Relaxed point defects in LiAlGeSe4 (I-4)

Each is one defect in a periodic cell, named by the atoms that it adds and removes. Nearby atoms may have rearranged, and its site needn't be the most stable one. Unless it was free, the lattice is the bulk crystal's, which may come from another functional.

Al in place of one Se atom (Al9Ge8Li8Se31, charge +1), relaxed in r2SCAN+rVV10:
56
Lattice="-11.8249 0 0 0 -11.8249 0 -5.9125 -5.9125 9.9613" pbc="T T T"
Al -8.742 -9.218 0.11
Li -11.803 -6.017 0.115
Li -5.935 -5.919 0.088
Al -2.945 -8.865 0.271
Se -1.517 -1.402 1.036
Se -10.258 -4.225 1.196
Se -7.426 -1.546 1.188
Se -7.466 -7.566 1.324
Se -4.381 -4.262 1.261
Se -4.455 -10.299 1.48
Se -1.298 -7.682 1.51
Al -9.644 -10.679 2.148
Ge -11.798 -2.756 2.191
Ge -5.933 -2.925 2.428
Ge -5.984 -8.863 2.572
Ge -11.674 -9.152 2.795
Se -10.464 -12.862 3.415
Se -13.073 -4.25 3.485
Se -4.648 -13.186 3.635
Se -7.301 -4.483 3.567
Se -10.326 -7.356 3.744
Se -7.542 -10.297 3.837
Se -4.562 -7.451 3.811
Se -13.393 -10.319 3.997
Li -8.891 -2.837 4.692
Al -11.7 -5.755 4.791
Li -2.959 -2.89 4.796
Al -5.867 -5.807 4.96
Al -6.094 -11.944 5.059
Al -11.983 -11.81 5.102
Li -14.94 -8.881 5.409
Li -8.986 -8.702 5.415
Se -13.202 -7.132 6.009
Se -4.407 -4.409 6.231
Se -10.385 -4.304 6.165
Se -13.255 -13.404 6.335
Se -7.474 -13.368 6.339
Se -4.581 -10.685 6.444
Se -10.426 -10.553 6.41
Se -7.301 -7.083 6.411
Ge -14.618 -5.797 7.296
Ge -8.943 -5.682 7.433
Ge -14.834 -12.094 7.557
Ge -8.924 -11.947 7.584
Se -15.943 -7.454 8.366
Se -10.295 -7.377 8.446
Se -13.205 -16.217 8.529
Se -13.393 -10.466 8.555
Se -7.559 -16.127 8.747
Se -7.516 -10.386 8.68
Se -16.144 -13.589 8.868
Se -10.265 -13.394 8.879
Li -6.3 -6.461 8.9
Al -14.68 -8.888 9.779
Al -8.915 -8.808 9.821
Li -11.742 -5.917 9.914

Al in place of one Se atom (Al9Ge8Li8Se31, charge +3), loosely relaxed in r2SCAN+rVV10:
56
Lattice="-11.8249 0 0 0 -11.8249 0 -5.9125 -5.9125 9.9613" pbc="T T T"
Al -2.877 -8.997 0.113
Al -2.927 -2.878 0.116
Li -11.806 -6.05 0.409
Se -7.587 -7.411 1.012
Se -7.59 -1.347 1.207
Se -4.532 -10.324 1.273
Se -4.564 -4.153 1.339
Se -10.218 -4.261 1.352
Se -1.18 -8.026 1.491
Se -1.496 -1.456 1.451
Ge -6.022 -8.75 2.179
Al -9.24 -11.446 2.335
Ge -11.789 -2.936 2.465
Ge -11.367 -9.473 2.592
Ge -6.075 -2.822 2.562
Se -4.69 -7.286 3.437
Se -4.668 -13.116 3.638
Se -7.499 -10.22 3.624
Se -13.137 -4.47 3.617
Se -10.325 -7.548 3.664
Se -7.47 -4.369 3.655
Se -10.304 -13.237 3.831
Se -13.026 -10.594 3.918
Li -2.826 -8.714 4.483
Al -6.007 -5.848 4.844
Li -3.014 -2.937 4.783
Al -11.79 -6.053 4.866
Al -6.027 -11.704 4.967
Li -8.776 -14.824 5.319
Al -11.711 -11.906 5.343
Li -8.963 -8.825 5.283
Se -4.489 -10.166 5.959
Se -4.523 -4.476 6.132
Se -13.342 -7.309 6.204
Se -7.315 -7.25 6.266
Se -10.507 -4.598 6.289
Se -7.305 -13.084 6.391
Se -13.439 -13.248 6.515
Se -10.36 -10.463 6.624
Ge -14.967 -5.979 7.301
Ge -15.02 -11.523 7.36
Ge -8.881 -5.907 7.426
Ge -8.76 -11.791 7.742
Se -7.493 -16.175 8.533
Se -16.259 -13.142 8.527
Se -13.474 -10.168 8.54
Se -16.353 -7.526 8.456
Se -10.199 -7.453 8.639
Al -14.124 -14.15 8.82
Se -10.136 -13.327 8.889
Se -7.38 -10.338 8.974
Se -14.086 -16.477 9.121
Li -11.821 -5.762 9.583
Li -6.147 -6.09 9.659
Al -14.902 -8.776 9.836
Li -11.839 -11.68 9.928

Al in place of one Se atom (Al9Ge8Li8Se31, charge +5), loosely relaxed in r2SCAN+rVV10:
56
Lattice="-11.8249 0 0 0 -11.8249 0 -5.9125 -5.9125 9.9613" pbc="T T T"
Al -2.892 -3.013 0.033
Al -9.001 -2.887 0.017
Li -11.707 -6.027 0.151
Se -7.582 -7.424 0.937
Se -4.457 -10.259 1.22
Se -1.729 -7.35 1.349
Se -1.452 -1.568 1.308
Se -10.227 -4.355 1.419
Se -4.354 -4.361 1.38
Se -7.431 -1.551 1.442
Ge -6.032 -8.76 2.092
Ge -11.87 -3.05 2.434
Ge -5.794 -3.007 2.624
Ge -12.378 -8.478 2.959
Se -13.118 -10.616 3.417
Al -8.372 -12.454 3.487
Se -4.756 -7.404 3.501
Se -4.431 -13.153 3.608
Se -7.365 -10.244 3.649
Se -10.489 -7.326 3.576
Se -7.353 -4.46 3.631
Se -13.209 -4.411 3.769
Se -10.518 -13.414 3.987
Li -3.086 -8.974 4.588
Al -5.722 -11.63 4.898
Al -6.029 -5.965 4.932
Li -3.01 -14.727 5.039
Al -11.821 -5.894 5.045
Li -8.984 -8.746 5.054
Al -11.817 -11.72 5.178
Li -8.769 -3.3 5.34
Se -7.489 -12.982 5.831
Se -13.352 -7.441 6.05
Se -4.557 -10.103 6.24
Se -4.525 -4.594 6.173
Se -7.369 -7.343 6.332
Se -13.413 -13.06 6.444
Se -10.463 -10.253 6.415
Se -10.473 -4.598 6.483
Ge -14.885 -6.048 7.275
Ge -8.92 -11.702 7.466
Ge -14.967 -11.522 7.46
Ge -8.858 -5.967 7.546
Se -16.259 -13.289 8.388
Se -10.246 -13.326 8.519
Se -13.491 -16.513 8.629
Se -7.46 -16.148 8.593
Se -7.399 -10.402 8.682
Se -13.469 -10.16 8.675
Se -10.211 -7.51 8.716
Se -16.267 -7.391 8.657
Al -14.149 -14.308 8.816
Li -5.944 -17.663 9.931
Al -8.917 -14.786 9.889
Li -11.78 -11.703 9.887
Li -11.762 -5.972 9.925

Al in place of one Se atom (Al9Ge8Li8Se31, charge -1), loosely relaxed in r2SCAN+rVV10:
56
Lattice="-11.8249 0 0 0 -11.8249 0 -5.9125 -5.9125 9.9613" pbc="T T T"
Li -11.763 -5.942 0.05
Li -5.971 -5.902 0.011
Al -9.05 -2.981 0.059
Al -8.642 -9.21 0.19
Li -12.025 -11.693 0.357
Se -7.375 -1.493 1.144
Se -1.568 -7.487 1.199
Se -4.484 -4.253 1.216
Se -4.413 -10.242 1.29
Se -7.415 -7.498 1.372
Se -10.38 -4.298 1.433
Se -1.583 -1.657 1.386
Al -8.775 -11.183 1.993
Ge -11.784 -9.098 2.13
Ge -5.802 -8.768 2.512
Ge -5.885 -2.881 2.509
Ge -11.985 -3.025 2.926
Se -10.242 -12.585 3.29
Se -13.345 -10.285 3.648
Se -10.555 -7.491 3.561
Se -13.556 -4.887 3.605
Se -4.514 -13.219 3.71
Se -4.4 -7.259 3.678
Se -7.287 -4.389 3.653
Se -7.244 -10.299 3.811
Li -9.125 -2.784 4.633
Al -11.83 -11.587 4.845
Al -11.981 -6.111 4.869
Li -14.708 -3.083 4.942
Li -9.001 -8.762 5.031
Al -5.858 -5.836 4.958
Al -5.953 -11.942 5.111
Li -3.033 -8.925 5.108
Se -10.426 -4.595 6.048
Se -13.163 -13.195 6.132
Se -7.311 -7.259 6.207
Se -7.549 -13.266 6.252
Se -10.481 -10.325 6.382
Se -13.308 -7.425 6.429
Se -4.487 -4.484 6.358
Se -4.517 -10.604 6.475
Ge -8.876 -5.866 7.339
Ge -14.726 -12.021 7.544
Ge -8.984 -11.796 7.47
Ge -14.742 -5.883 7.483
Se -13.235 -16.131 8.4
Se -10.22 -7.421 8.525
Se -7.534 -16.21 8.614
Se -10.374 -13.343 8.604
Se -7.527 -10.359 8.648
Se -13.509 -10.334 8.703
Se -16.024 -13.569 8.857
Se -16.191 -7.151 8.904
Li -11.73 -5.826 9.739
Al -8.918 -14.731 9.898
Al -8.847 -8.813 9.923

Al in place of one Se atom (Al9Ge8Li8Se31, charge +2, atomic moments summing to 0.6 μB), loosely relaxed in r2SCAN+rVV10:
56
Lattice="-11.8249 0 0 0 -11.8249 0 -5.9125 -5.9125 9.9613" pbc="T T T"
Li -11.804 -11.791 0.002
Al -2.91 -8.934 0.115
Al -2.854 -2.931 0.121
Li -11.838 -6.064 0.421
Se -7.558 -7.377 0.988
Se -4.555 -10.31 1.23
Se -7.476 -1.469 1.161
Se -10.245 -4.268 1.369
Se -4.43 -4.257 1.37
Se -1.451 -1.481 1.436
Se -1.397 -7.845 1.579
Al -9.28 -11.505 2.07
Ge -6.065 -8.782 2.18
Ge -11.481 -9.346 2.503
Ge -11.764 -2.915 2.537
Ge -5.994 -2.897 2.506
Se -7.552 -10.259 3.542
Se -4.726 -7.339 3.463
Se -4.645 -13.139 3.607
Se -7.431 -4.4 3.626
Se -10.39 -7.459 3.676
Se -13.121 -4.42 3.72
Se -10.309 -13.249 3.866
Se -13.089 -10.561 3.901
Li -2.849 -8.719 4.531
Li -3.032 -2.914 4.835
Al -6.058 -11.72 4.886
Al -6.019 -5.88 4.858
Al -11.769 -6.002 4.952
Li -8.978 -8.798 5.187
Li -8.8 -14.858 5.263
Al -11.737 -11.864 5.281
Se -4.558 -10.185 5.963
Se -4.534 -4.5 6.141
Se -13.348 -7.295 6.235
Se -7.318 -13.104 6.331
Se -7.321 -7.274 6.285
Se -10.463 -4.594 6.414
Se -13.453 -13.224 6.502
Se -10.36 -10.443 6.575
Ge -15.074 -11.549 7.344
Ge -14.973 -5.981 7.337
Ge -8.823 -5.921 7.511
Ge -8.767 -11.796 7.677
Se -16.278 -13.184 8.532
Se -13.53 -10.191 8.516
Se -16.378 -7.479 8.535
Se -7.447 -16.2 8.663
Se -10.146 -7.49 8.686
Al -14.113 -14.138 8.81
Se -10.167 -13.34 8.786
Se -7.346 -10.373 8.908
Se -14.019 -16.464 9.097
Li -11.803 -5.82 9.566
Li -11.792 -11.654 9.872
Al -14.91 -8.794 9.855

Al in place of one Li atom (Al9Ge8Li7Se32, charge +1, atomic moments summing to 0.6 μB), relaxed in r2SCAN+rVV10:
56
Lattice="-11.8249 0 0 0 -11.8249 0 -5.9125 -5.9125 9.9613" pbc="T T T"
Li -5.925 -5.909 0.001
Al -0.023 -0.066 0.036
Al -2.969 -8.904 0.093
Li -11.809 -5.898 0.102
Al -8.967 -2.926 0.102
Se -10.368 -10.34 1.237
Se -4.414 -10.31 1.343
Se -7.498 -7.525 1.301
Se -4.343 -4.281 1.285
Se -7.433 -1.508 1.262
Se -1.515 -7.512 1.355
Se -1.507 -1.484 1.385
Se -10.303 -4.349 1.456
Ge -5.904 -2.904 2.437
Ge -5.959 -8.89 2.475
Ge -11.867 -8.904 2.552
Ge -11.765 -2.933 2.618
Se -7.3 -4.468 3.531
Se -10.375 -7.405 3.593
Se -4.549 -7.354 3.592
Se -10.402 -13.204 3.746
Se -4.527 -13.24 3.651
Se -13.215 -10.444 3.709
Se -7.339 -10.406 3.665
Se -13.198 -4.424 3.735
Li -2.962 -8.848 4.913
Al -11.771 -5.962 4.939
Al -5.897 -5.854 4.882
Li -8.781 -2.951 4.931
Li -14.81 -14.738 5.039
Al -5.922 -11.819 4.977
Li -8.883 -8.918 5.024
Al -11.812 -11.805 5.095
Se -13.201 -7.354 6.175
Se -7.294 -7.315 6.199
Se -10.298 -4.546 6.235
Se -4.557 -4.454 6.229
Se -7.321 -13.225 6.315
Se -4.482 -10.4 6.256
Se -13.285 -13.174 6.366
Se -10.384 -10.43 6.417
Ge -8.833 -5.996 7.374
Ge -14.776 -5.889 7.389
Ge -14.83 -11.77 7.493
Ge -8.827 -11.844 7.521
Se -13.324 -16.119 8.533
Se -10.226 -7.419 8.615
Se -7.415 -16.317 8.7
Se -10.211 -13.412 8.667
Se -16.215 -13.31 8.659
Se -7.407 -10.297 8.661
Se -13.496 -10.227 8.694
Se -16.435 -7.506 8.743
Al -14.752 -14.791 9.826
Al -8.83 -8.85 9.899
Li -11.848 -5.856 9.86

Ge in place of one Se atom (Al8Ge9Li8Se31, charge -2), relaxed in r2SCAN+rVV10:
56
Lattice="-11.8249 0 0 0 -11.8249 0 -5.9125 -5.9125 9.9613" pbc="T T T"
Al -8.994 -9.02 0.007
Li -5.865 -0.092 0.007
Li -11.903 -6.039 0.144
Al -2.648 -8.795 0.261
Ge -10.835 -10.504 0.908
Se -1.612 -1.54 1.095
Se -7.447 -7.565 1.239
Se -10.331 -4.28 1.199
Se -4.322 -10.238 1.316
Se -4.43 -4.444 1.365
Se -7.433 -1.602 1.368
Se -1.619 -7.3 1.776
Ge -11.846 -2.833 2.327
Ge -11.776 -8.877 2.509
Ge -5.922 -8.88 2.469
Ge -5.928 -3.03 2.52
Se -10.47 -13.154 3.54
Se -4.532 -13.283 3.634
Se -13.163 -4.355 3.555
Se -7.331 -10.354 3.694
Se -10.328 -7.368 3.734
Se -4.647 -7.358 3.749
Se -7.341 -4.483 3.734
Se -13.223 -10.283 3.888
Li -14.719 -14.739 4.943
Li -8.965 -14.734 4.915
Al -11.721 -5.807 4.862
Al -11.864 -11.847 4.98
Al -5.918 -11.838 4.953
Li -3.02 -8.802 5.039
Al -5.992 -5.913 5.122
Li -8.805 -8.747 5.268
Se -13.228 -7.2 6.104
Se -7.314 -13.285 6.238
Se -4.398 -4.501 6.239
Se -10.468 -4.405 6.228
Se -13.225 -13.25 6.35
Se -10.315 -10.572 6.29
Se -4.48 -10.455 6.269
Se -7.395 -7.094 6.594
Ge -14.651 -5.858 7.397
Ge -8.809 -11.933 7.49
Ge -14.76 -11.815 7.476
Ge -9.091 -5.648 7.898
Se -10.508 -7.66 8.535
Se -15.994 -7.454 8.524
Se -13.314 -16.21 8.644
Se -13.3 -10.284 8.579
Se -10.055 -13.505 8.737
Se -16.143 -13.297 8.657
Se -7.517 -10.381 8.711
Li -6.397 -6.387 9.021
Se -6.69 -15.709 9.15
Li -11.794 -11.942 9.875
Al -14.691 -8.877 9.908
Al -9.047 -8.922 9.891

Ge in place of one Se atom (Al8Ge9Li8Se31, charge -1, atomic moments summing to 0.5 μB), loosely relaxed in r2SCAN+rVV10:
56
Lattice="-11.8249 0 0 0 -11.8249 0 -5.9125 -5.9125 9.9613" pbc="T T T"
Li -5.84 -0.13 0.036
Li -11.902 -6.014 0.156
Al -2.699 -8.788 0.262
Ge -10.827 -10.197 0.856
Se -1.595 -1.535 1.078
Se -10.323 -4.288 1.226
Se -4.328 -10.256 1.32
Se -7.449 -7.573 1.299
Se -4.414 -4.431 1.354
Se -7.421 -1.608 1.378
Se -1.662 -7.282 1.76
Ge -11.848 -2.832 2.323
Ge -5.904 -8.909 2.508
Ge -5.913 -3.031 2.524
Ge -11.883 -8.833 2.605
Se -10.473 -13.093 3.47
Se -4.516 -13.29 3.645
Se -13.17 -4.345 3.558
Se -7.325 -10.382 3.71
Se -10.364 -7.391 3.75
Se -7.332 -4.488 3.724
Se -4.631 -7.367 3.757
Se -13.28 -10.333 3.863
Li -8.961 -2.877 4.846
Al -11.74 -5.789 4.873
Li -14.727 -14.75 4.957
Al -5.912 -11.866 4.971
Al -11.855 -11.848 4.976
Li -3.03 -8.82 5.07
Al -5.994 -5.919 5.109
Li -8.803 -8.791 5.249
Se -13.225 -7.209 6.118
Se -7.333 -13.299 6.248
Se -10.433 -4.394 6.199
Se -13.218 -13.254 6.344
Se -10.329 -10.572 6.3
Se -4.495 -10.471 6.308
Se -4.404 -4.516 6.255
Se -7.416 -7.114 6.551
Ge -14.669 -5.885 7.399
Ge -8.823 -11.94 7.497
Ge -14.736 -11.805 7.471
Ge -9.084 -5.661 7.863
Se -10.495 -7.641 8.511
Se -13.265 -16.262 8.627
Se -13.294 -10.289 8.596
Se -16.002 -7.432 8.59
Se -10.087 -13.52 8.726
Se -16.118 -13.304 8.665
Se -7.515 -10.386 8.7
Li -6.449 -6.461 8.936
Se -6.692 -15.753 9.196
Al -14.735 -14.865 9.858
Li -11.787 -11.941 9.909
Al -14.684 -8.888 9.932
Al -9.038 -8.915 9.873

Ge in place of one Se atom (Al8Ge9Li8Se31, charge -3, atomic moments summing to 0.6 μB), relaxed in r2SCAN+rVV10:
56
Lattice="-11.8249 0 0 0 -11.8249 0 -5.9125 -5.9125 9.9613" pbc="T T T"
Al -8.978 -8.986 0.025
Li -11.888 -6.024 0.14
Al -2.615 -8.866 0.231
Ge -10.794 -10.508 0.915
Se -1.665 -1.479 1.09
Se -7.462 -7.538 1.246
Se -10.303 -4.311 1.193
Se -4.251 -10.307 1.25
Se -4.445 -4.414 1.33
Se -7.426 -1.608 1.337
Se -1.604 -7.336 1.735
Ge -11.848 -2.816 2.334
Ge -11.762 -8.887 2.51
Ge -5.908 -8.914 2.484
Ge -5.936 -3.022 2.52
Se -13.206 -4.393 3.549
Se -10.42 -13.092 3.556
Se -4.55 -13.285 3.655
Se -7.422 -10.422 3.714
Se -4.6 -7.284 3.736
Se -10.342 -7.372 3.759
Se -7.337 -4.469 3.753
Se -13.21 -10.272 3.911
Li -8.971 -14.706 4.921
Al -11.763 -5.81 4.861
Li -14.724 -2.94 4.941
Al -11.83 -11.832 4.992
Al -5.975 -11.849 4.956
Li -3.035 -8.775 5.026
Al -5.953 -5.904 5.114
Li -8.805 -8.778 5.27
Se -13.236 -7.21 6.139
Se -4.495 -10.462 6.243
Se -10.483 -4.402 6.206
Se -13.227 -13.252 6.322
Se -7.316 -13.297 6.293
Se -4.409 -4.474 6.283
Se -10.339 -10.558 6.367
Se -7.385 -7.092 6.558
Ge -14.658 -5.848 7.415
Ge -8.816 -11.935 7.53
Ge -14.768 -11.82 7.454
Ge -9.079 -5.627 7.877
Se -10.502 -7.636 8.487
Se -16 -7.452 8.542
Se -16.15 -13.301 8.639
Se -13.306 -10.291 8.558
Se -13.312 -16.204 8.663
Se -7.518 -10.363 8.735
Se -10.053 -13.522 8.768
Li -6.425 -6.421 9.004
Se -6.628 -15.742 9.129
Li -11.807 -11.956 9.883
Al -14.699 -8.904 9.904
Al -9.051 -8.871 9.882
Li -11.754 -5.999 9.95

Ge in place of one Li atom (Al8Ge9Li7Se32, charge +1), relaxed in r2SCAN+rVV10:
56
Lattice="-11.8249 0 0 0 -11.8249 0 -5.9125 -5.9125 9.9613" pbc="T T T"
Al -2.867 -8.847 0.04
Li -5.909 -11.823 0.08
Al -8.963 -2.969 0.054
Ge -11.821 -11.826 0.602
Se -4.35 -10.205 1.316
Se -1.433 -7.392 1.273
Se -7.294 -7.325 1.261
Se -4.52 -4.493 1.292
Se -10.396 -4.418 1.293
Se -7.471 -1.613 1.324
Se -10.021 -9.968 1.416
Se -1.801 -1.837 1.42
Ge -5.856 -8.78 2.468
Ge -11.726 -8.707 2.504
Ge -11.936 -3.108 2.524
Ge -5.974 -3.036 2.483
Se -10.519 -13.294 3.501
Se -13.132 -10.362 3.482
Se -4.559 -13.318 3.601
Se -7.266 -10.328 3.591
Se -4.484 -7.307 3.701
Se -7.352 -4.518 3.705
Se -10.405 -7.282 3.818
Se -13.255 -4.561 3.821
Al -11.825 -11.82 4.877
Al -5.908 -11.815 4.881
Li -14.716 -8.881 4.898
Li -8.92 -2.945 4.929
Li -2.988 -14.754 4.995
Li -8.824 -8.895 4.986
Al -5.916 -5.911 5.006
Al -11.825 -5.915 5.162
Se -13.259 -13.157 6.233
Se -7.336 -13.225 6.188
Se -10.387 -10.478 6.226
Se -4.479 -10.4 6.182
Se -7.296 -7.353 6.331
Se -4.522 -4.476 6.325
Se -13.342 -7.298 6.402
Se -10.308 -4.545 6.424
Ge -8.854 -11.873 7.38
Ge -14.797 -11.761 7.382
Ge -8.825 -6.023 7.532
Ge -14.828 -5.819 7.526
Se -16.131 -13.327 8.542
Se -10.172 -13.421 8.59
Se -7.524 -10.32 8.559
Se -13.485 -10.224 8.607
Se -13.347 -16.196 8.651
Se -10.316 -7.467 8.659
Se -7.377 -16.336 8.772
Se -16.28 -7.311 8.777
Li -11.813 -11.816 9.702
Li -5.902 -11.82 9.785
Al -14.621 -14.584 9.874
Al -9.033 -9.061 9.893

Ge in place of one Al atom (Al7Ge9Li8Se32, charge -1), relaxed in r2SCAN+rVV10:
56
Lattice="-11.8249 0 0 0 -11.8249 0 -5.9125 -5.9125 9.9613" pbc="T T T"
Al -8.936 -8.808 0.014
Li -11.81 -11.825 0.11
Al -2.957 -8.853 0.053
Li -0.181 -5.999 0.063
Al -8.922 -2.95 0.072
Se -7.234 -1.602 1.127
Se -10.354 -4.517 1.166
Se -4.412 -10.262 1.326
Se -7.426 -7.448 1.288
Se -4.346 -4.378 1.286
Se -1.502 -1.623 1.312
Se -10.311 -10.207 1.355
Se -1.586 -7.505 1.474
Ge -11.696 -3.009 2.383
Ge -5.842 -2.958 2.447
Ge -5.949 -8.868 2.482
Ge -11.842 -8.896 2.594
Se -10.045 -13.331 2.967
Se -7.351 -10.387 3.638
Se -7.262 -4.457 3.613
Se -4.519 -13.256 3.68
Se -10.444 -7.354 3.74
Se -4.535 -7.408 3.699
Se -13.125 -4.37 3.745
Se -13.11 -10.48 3.785
Li -8.92 -2.896 4.766
Al -5.894 -5.894 4.948
Li -14.772 -14.744 5.021
Ge -11.584 -12.138 5.008
Al -5.963 -11.826 4.96
Al -11.81 -5.878 5.028
Li -14.74 -8.966 5.051
Li -8.87 -8.878 5.059
Se -7.455 -13.198 6.226
Se -4.615 -10.401 6.307
Se -13.274 -7.262 6.324
Se -7.32 -7.252 6.287
Se -10.336 -4.469 6.287
Se -4.47 -4.517 6.273
Se -13.483 -13.154 6.422
Se -10.414 -10.352 6.423
Ge -8.888 -11.777 7.488
Ge -14.809 -5.894 7.505
Ge -8.809 -5.847 7.473
Ge -14.988 -11.821 7.55
Se -13.525 -10.288 8.63
Se -10.201 -7.393 8.61
Se -13.451 -16.171 8.668
Se -7.442 -16.189 8.719
Se -16.358 -13.37 8.742
Se -10.243 -13.325 8.689
Se -7.451 -10.316 8.659
Se -16.196 -7.397 8.693
Li -11.757 -17.654 9.829
Li -11.868 -11.763 9.883
Al -8.85 -8.868 9.941

Ge in place of one Al atom (Al15Ge17Li16Se64, charge +1), relaxed in r2SCAN+rVV10:
112
Lattice="0 -11.8249 -9.9613 -11.8249 0 -9.9613 11.8249 0 -9.9613" pbc="T T T"
Se -1.384 -10.424 -26.247
Se -4.453 -10.434 -23.615
Se 1.399 -10.447 -23.563
Se -1.433 -7.302 -23.583
Ge -2.96 -11.777 -22.385
Ge -2.959 -5.92 -22.406
Ge 2.952 -5.922 -22.419
Se 4.317 -10.296 -21.28
Se -7.469 -10.315 -21.243
Se -1.551 -10.295 -21.218
Se -4.349 -7.438 -21.237
Se 1.559 -7.442 -21.247
Se -1.572 -4.397 -21.237
Li 5.9 -11.814 -19.927
Al -2.959 -8.853 -19.909
Al 2.943 -8.871 -19.92
Li -5.913 -5.914 -19.921
Li 0.011 -5.904 -19.915
Li 5.912 -5.913 -19.92
Se -10.294 -10.272 -18.632
Se -4.396 -10.252 -18.613
Se 1.519 -10.256 -18.6
Se 7.441 -10.265 -18.603
Se -7.437 -7.479 -18.608
Se -1.511 -7.474 -18.606
Se 4.408 -7.501 -18.624
Se -4.39 -4.348 -18.61
Se 1.53 -4.318 -18.572
Se -1.532 -1.556 -18.63
Ge -11.774 -8.866 -17.458
Ge -0.048 -2.96 -17.458
Ge -5.919 -8.869 -17.438
Ge -0.002 -8.867 -17.426
Ge 5.922 -8.875 -17.425
Ge 5.905 -2.952 -17.426
Se -7.303 -10.393 -16.263
Se -1.387 -10.381 -16.251
Se -4.528 -7.359 -16.26
Se 1.391 -7.342 -16.265
Se 7.301 -7.346 -16.259
Se -7.297 -4.468 -16.256
Se 4.527 -4.48 -16.256
Se -4.523 -1.434 -16.268
Se 1.386 -1.401 -16.287
Se 4.53 -10.38 -16.243
Se -10.429 -7.374 -16.232
Se -1.393 -4.451 -16.231
Al -5.912 -5.914 -14.953
Li -2.992 -2.957 -14.952
Al -5.911 -11.818 -14.946
Li -8.838 -8.872 -14.945
Li -2.964 -8.874 -14.94
Li 2.95 -8.863 -14.942
Li 8.87 -8.838 -14.932
Al 0.009 -5.916 -14.943
Al 5.913 -5.914 -14.935
Al 11.818 -5.913 -14.94
Li -8.863 -2.953 -14.94
Li 2.954 -2.991 -14.932
Li 8.873 -2.964 -14.939
Al -5.912 -0.01 -14.948
Ge 0 -0.002 -14.948
Se 4.451 -1.393 -13.657
Se -4.485 -10.436 -13.623
Se 1.444 -10.44 -13.634
Se -7.345 -7.299 -13.63
Se -1.446 -7.294 -13.644
Se 4.466 -7.296 -13.631
Se -10.381 -4.532 -13.641
Se -4.48 -4.528 -13.63
Se 1.431 -4.527 -13.622
Se 7.357 -4.531 -13.627
Se -7.342 -1.389 -13.626
Se -1.403 -1.381 -13.606
Ge -2.95 -5.903 -12.458
Ge 2.958 -5.909 -12.445
Ge 2.959 -0.052 -12.424
Se -1.567 -10.305 -11.29
Se -4.326 -7.415 -11.26
Se 1.572 -7.43 -11.273
Se -7.495 -4.41 -11.264
Se -1.558 -4.382 -11.288
Se 4.348 -4.39 -11.279
Se -10.255 -1.52 -11.286
Se -4.32 -1.531 -11.317
Se 1.551 -1.534 -11.256
Se 7.471 -1.51 -11.277
Al -2.954 -8.882 -9.969
Al 2.976 -8.867 -9.979
Li -0.014 -5.924 -9.954
Al -2.942 -2.956 -9.959
Al 8.851 -2.962 -9.979
Al -8.868 -2.945 -9.97
Li -5.902 -0.012 -9.967
Al 2.959 -2.978 -9.948
Li -0.001 -0.002 -9.925
Se -4.408 -4.326 -8.665
Se 4.393 -1.575 -8.651
Se -1.53 -7.509 -8.606
Se 1.507 -4.354 -8.646
Se -7.441 -1.562 -8.641
Se -1.522 -1.571 -8.635
Ge 0 -2.962 -7.464
Ge 5.916 -2.96 -7.477
Se -1.391 -4.485 -6.297
Se -4.529 -1.446 -6.283
Se 1.387 -1.446 -6.293
Al 0.001 -0.002 -4.983
Se -1.444 -1.385 -3.673
Ge -2.96 -0.002 -2.496
Ge 2.961 0.001 -2.497
Li -0.001 -0.001 -0.032
